Relaxed surfaces of ZnCo2Se4 (Fd-3m)

Miller indices refer to the conventional cell with roughly a = 10.0 Å. A slab's termination, or an adsorbate's site, needn't be the most stable one. Unless it was free, the lattice is the bulk crystal's, which may come from another functional.

A (100) slab (24 Co, 48 Se and 12 Zn atoms), relaxed in r2SCAN+rVV10 with the first 30 atoms held:
84
Lattice="7.1233 0 0 0 14.2465 0 0 0 29.1307" pbc="T T F"
Zn 3.562 5.342 12.047
Zn 3.562 12.466 12.047
Se 1.578 1.781 13.163
Se 5.545 1.781 13.163
Se 1.578 8.904 13.163
Se 5.545 8.904 13.163
Co 0 0 13.306
Co 0 3.562 13.306
Co 0 7.123 13.306
Co 0 10.685 13.306
Se 1.578 5.342 13.45
Se 5.545 5.342 13.45
Se 1.578 12.466 13.45
Se 5.545 12.466 13.45
Zn 3.562 1.781 14.565
Zn 3.562 8.904 14.565
Se 0 3.765 15.681
Se 0 6.92 15.681
Se 0 10.888 15.681
Se 0 14.044 15.681
Co 1.781 5.342 15.825
Co 5.342 5.342 15.825
Co 1.781 12.466 15.825
Co 5.342 12.466 15.825
Se 3.562 3.765 15.968
Se 3.562 6.92 15.968
Se 3.562 10.888 15.968
Se 3.562 14.044 15.968
Zn 0 1.781 17.084
Zn 0 8.904 17.084
Zn 0 0.249 7.943
Se 2.042 5.376 8.116
Se 5.081 5.376 8.116
Se 1.965 12.573 8.059
Se 5.158 12.573 8.059
Co 3.562 0.015 8.436
Se 1.966 1.736 8.35
Se 5.157 1.736 8.35
Co 3.562 3.646 8.409
Co 3.562 7.166 8.448
Se 2.003 8.931 8.39
Se 5.12 8.931 8.39
Co 3.562 10.665 8.411
Zn 0 5.339 9.423
Zn 0 12.38 9.531
Se 3.562 0.236 10.694
Se 3.562 3.349 10.663
Se 3.562 7.359 10.695
Se 3.562 10.459 10.669
Co 1.791 1.783 10.795
Co 5.332 1.783 10.795
Co 1.8 8.898 10.804
Co 5.323 8.898 10.804
Se 0 0.204 10.938
Se 0 3.366 10.916
Se 0 7.318 10.913
Se 0 10.458 10.935
Se 1.984 5.343 18.192
Se 5.139 5.343 18.192
Se 1.918 12.467 18.236
Se 5.205 12.467 18.236
Co 3.562 0.052 18.342
Co 3.562 3.56 18.318
Co 3.562 7.126 18.318
Co 3.562 10.634 18.342
Se 2.013 1.803 18.445
Se 5.11 1.803 18.445
Se 2.013 8.883 18.445
Se 5.11 8.883 18.445
Zn 0 5.344 19.64
Zn 0 12.468 19.819
Zn 3.562 12.467 20.262
Co 1.757 1.847 20.681
Co 5.366 1.847 20.681
Se 3.562 3.437 20.728
Se 3.562 7.25 20.728
Co 1.757 8.84 20.68
Co 5.366 8.84 20.68
Se 0 3.338 20.949
Se 0 7.35 20.949
Se 0 0.298 21.04
Se 3.562 0.402 21.028
Se 3.562 10.285 21.029
Se 0 10.39 21.038

A (111) slab (16 Co, 32 Se and 8 Zn atoms), relaxed in r2SCAN+rVV10:
56
Lattice="7.1233 0 0 0 12.3379 0 0 0 25.6523" pbc="T T F"
Co 5.342 3.035 7.324
Zn 1.781 5.212 8.247
Se 1.781 7.477 8.458
Se 0.257 10.185 8.477
Se 3.304 10.185 8.477
Se 5.342 1.224 8.62
Se 3.753 3.971 8.586
Se 6.932 3.971 8.586
Se 5.342 7.194 8.63
Zn 5.342 11.164 8.649
Se 1.781 1.031 8.701
Co 5.342 5.173 9.923
Co 3.564 8.233 9.872
Co 7.121 8.233 9.872
Co 1.781 11.311 9.927
Co 0.018 2.032 9.977
Co 3.544 2.032 9.977
Se 1.781 9.246 11.111
Se 5.342 3.093 11.194
Se 3.765 6.316 11.243
Se 6.919 6.316 11.243
Se 5.342 9.03 11.236
Se 0.217 0.098 11.315
Se 3.345 0.098 11.315
Se 1.781 2.826 11.32
Zn 1.781 5.154 12.056
Zn 5.342 11.303 12.133
Co 5.342 7.212 12.788
Co 1.781 1.013 12.864
Zn 1.781 9.261 13.52
Zn 5.342 3.071 13.596
Se 5.342 5.399 14.332
Se 3.778 8.128 14.337
Se 6.907 8.128 14.337
Se 0.204 1.909 14.409
Se 3.358 1.909 14.409
Se 1.781 11.534 14.416
Se 1.781 5.132 14.459
Se 5.342 11.318 14.541
Co 1.781 3.053 15.729
Co 3.58 6.193 15.675
Co 7.105 6.193 15.675
Co 5.342 9.252 15.725
Co 0.002 12.33 15.78
Co 3.559 12.33 15.78
Se 1.781 1.031 17.023
Se 1.781 7.001 17.032
Se 5.342 7.195 16.951
Zn 1.781 9.4 17.003
Se 0.191 4.254 17.066
Se 3.37 4.254 17.066
Se 5.342 0.748 17.194
Se 3.819 10.378 17.175
Se 6.866 10.378 17.175
Zn 5.342 3.013 17.405
Co 1.781 5.19 18.329

A (100) slab (12 Co, 24 Se and 6 Zn atoms), relaxed in r2SCAN+rVV10 with the first 14 atoms held:
42
Lattice="7.1233 0 0 0 7.1233 0 0 0 28.015" pbc="T T F"
Zn 1.781 3.562 12.047
Se 5.342 1.578 13.163
Se 5.342 5.545 13.163
Co 0 0 13.306
Co 3.562 0 13.306
Se 1.781 1.578 13.45
Se 1.781 5.545 13.45
Zn 5.342 3.562 14.565
Se 0.203 0 15.681
Se 3.359 0 15.681
Co 1.781 1.781 15.825
Co 1.781 5.342 15.825
Se 0.203 3.562 15.968
Se 3.359 3.562 15.968
Zn 5.342 0 7.63
Se 1.781 2.019 8.052
Se 1.781 5.104 8.052
Se 5.342 2.107 8.358
Co 0.076 3.562 8.393
Co 3.486 3.562 8.393
Se 5.342 5.016 8.358
Zn 1.781 0 9.434
Se 3.769 3.562 10.701
Se 6.916 3.562 10.701
Co 5.342 1.788 10.803
Co 5.342 5.336 10.803
Se 3.76 0 10.913
Se 6.925 0 10.913
Zn 5.342 0 17.074
Se 1.781 1.974 18.212
Se 1.781 5.149 18.212
Co 3.576 3.562 18.326
Co 7.109 3.562 18.326
Se 5.342 2.009 18.423
Se 5.342 5.114 18.423
Zn 1.781 0 19.727
Co 5.342 1.783 20.643
Co 5.342 5.34 20.643
Se 3.777 3.562 20.73
Se 6.907 3.562 20.73
Se 3.832 0 21.005
Se 6.853 0 21.005

A (311) slab (16 Co, 32 Se and 8 Zn atoms), relaxed in r2SCAN+rVV10 with the first 22 atoms held:
56
Lattice="7.1233 0 0 -3.5616 11.8126 0 0 0 26.1695" pbc="T T F"
Co 1.781 2.685 10.937
Co 0 8.591 10.937
Co 3.562 8.591 10.937
Zn 5.342 0.537 11.316
Se -1.781 10.079 11.48
Se 1.781 9.957 11.739
Se 0.203 4.234 11.826
Se 3.359 4.234 11.826
Co 1.781 5.906 12.455
Se 0.203 7.578 13.085
Se 3.359 7.578 13.085
Se 1.781 1.856 13.171
Se 5.342 1.733 13.431
Zn -1.781 11.276 13.594
Co 0 3.222 13.974
Co 3.562 3.222 13.974
Co 1.781 9.128 13.974
Zn -1.781 6.98 14.354
Se 1.781 4.71 14.517
Se 5.342 4.588 14.776
Se 0.203 10.678 14.863
Se 3.359 10.678 14.863
Se 3.818 6.815 6.87
Se 5.349 0.917 6.99
Se 1.781 0.679 7.322
Zn 1.718 10.587 7.862
Co 0.001 2.11 8.001
Co 3.559 2.098 8.005
Co -1.976 8.125 8.065
Se 5.344 3.636 8.316
Zn 2.41 5.842 8.418
Se 1.803 3.525 8.656
Se -0.237 9.579 8.753
Se 3.723 9.69 8.841
Co -1.792 11.312 9.445
Se 0.218 1.143 10.058
Se 3.34 1.13 10.061
Se -1.779 7.206 10.159
Zn 5.351 4.692 10.446
Se 1.793 7.095 10.394
Co 5.342 0.508 15.505
Se -0.198 2.175 16.127
Se 3.808 2.249 16.188
Se 1.755 8.246 16.209
Se -1.902 8.207 16.365
Zn 1.997 5.801 16.769
Co 3.489 9.696 16.907
Zn 1.821 1.194 16.999
Co 5.47 3.878 16.955
Co -0.059 9.573 17.021
Se 1.729 11.092 17.611
Co -1.211 6.608 17.85
Se -1.879 10.885 17.949
Se 0.137 4.838 18.11
Se 4.033 5.314 18.091
Se -0.207 8.242 18.935

A (110) slab (12 Co, 24 Se and 6 Zn atoms), relaxed in r2SCAN+rVV10 with the first 14 atoms held:
42
Lattice="7.1233 0 0 0 10.0738 0 0 0 23.127" pbc="T T F"
Co 0 0 10.572
Co 3.562 0 10.572
Se 3.765 2.375 10.572
Se 6.92 2.375 10.572
Zn 1.781 3.778 10.572
Zn 5.342 6.296 10.572
Se 0.203 7.699 10.572
Se 3.359 7.699 10.572
Se 5.342 0.143 12.15
Se 1.781 9.93 12.15
Co 5.342 2.518 12.352
Co 1.781 7.555 12.352
Se 5.342 4.893 12.555
Se 1.781 5.18 12.555
Se 3.773 2.763 6.933
Se 6.912 2.763 6.933
Se 0.211 7.311 6.933
Se 3.351 7.311 6.933
Co 0 5.037 7.266
Co 3.562 5.037 7.266
Zn 1.781 1.775 7.617
Zn 5.342 8.299 7.617
Se 5.342 4.87 8.606
Se 1.781 5.204 8.606
Co 5.342 2.557 8.759
Co 1.781 7.517 8.759
Se 5.342 0.152 8.996
Se 1.781 9.922 8.996
Se 3.708 2.673 14.089
Se 6.977 2.673 14.089
Co 0 5.037 14.117
Co 3.562 5.037 14.117
Se 0.147 7.4 14.089
Se 3.415 7.4 14.089
Zn 1.781 1.045 14.315
Zn 5.342 9.029 14.315
Co 5.342 2.523 15.633
Co 1.781 7.551 15.633
Se 5.342 4.849 15.76
Se 1.781 5.225 15.76
Se 5.342 0.362 16.212
Se 1.781 9.712 16.212
